Trigonal Nb2Ta3V from first principles

Nb2Ta3V was derived from NbV2 (Fd-3m; itself a constructed crystal) by replacing 75% of the V by Ta in an ordered pattern.

Method
The DFT code relaxed the cell in r2SCAN, with the DFT code's soft PAW datasets, plane waves to 500 eV, Gaussian smearing of 0.1 eV. A copy was also relaxed with the hybrid HSE06, PBEsol and the machine-learned potential SevenNet-0.

Computing times, on virtual CPUs of a shared Intel Xeon server
Method | k-points | One run
r2SCAN | 10×10×10 | 2.9 min on 1 CPU
PBEsol | 10×10×10 | 1.9 min on 1 CPU
r2SCAN+D3(BJ)-ATM | 10×10×10 | 1.9 min on 1 CPU
HSE06 | 8×8×8 | 2.5 min on 8 CPUs
SevenNet-0 | n/a | under 1 s on 1 CPU
One run is the wall time to compute the 6-atom cell from scratch, at fixed geometry with those k-points, plus any analysis of its bands, orbitals and charges, which differs between methods.

HSE06 tends to make a metal's bands too wide and its moments too large, so a GGA is often nearer to measurement. The density of states is a broadened average over interpolated bands, and can be 20% or more from the value at the Fermi level itself.

Structure
{"space_group": "R-3m (No. 166, hexagonal axes)", "abc_angstrom": [5.448, 5.448, 12.524], "angles": [90, 90, 120], "sites": [["Ta", "9d", 0, 0.5, 0.5], ["V", "3a", 0, 0, 0], ["Nb", "6c", 0, 0, 0.3751]]}

Properties
Property | r2SCAN | HSE06 | PBEsol | SevenNet-0
Formation energy (eV/atom) | 0.098 | 0.071 | 0.119 | 0.202
Volume per atom (Å³) | 17.88 | 17.78 | 17.51 | 18.03
Bulk modulus (GPa) | n/a | n/a | 195 | 156
Density of states within 0.4 eV of E_F (states/eV per atom) | 1.16 | 0.92 | 1.16 | n/a
Shear modulus (GPa) | n/a | n/a | 54 | 38
Debye temperature from elasticity (K) | n/a | n/a | 270 | 228

It has no band gap in r2SCAN. It has none in HSE06 either.

Stability
At 0 K, r2SCAN finds no imaginary vibration at the zone centre, though SevenNet-0 finds it unstable, with imaginary vibration at the zone centre (down to 26i cm⁻¹). In r2SCAN it is unstable against its elements.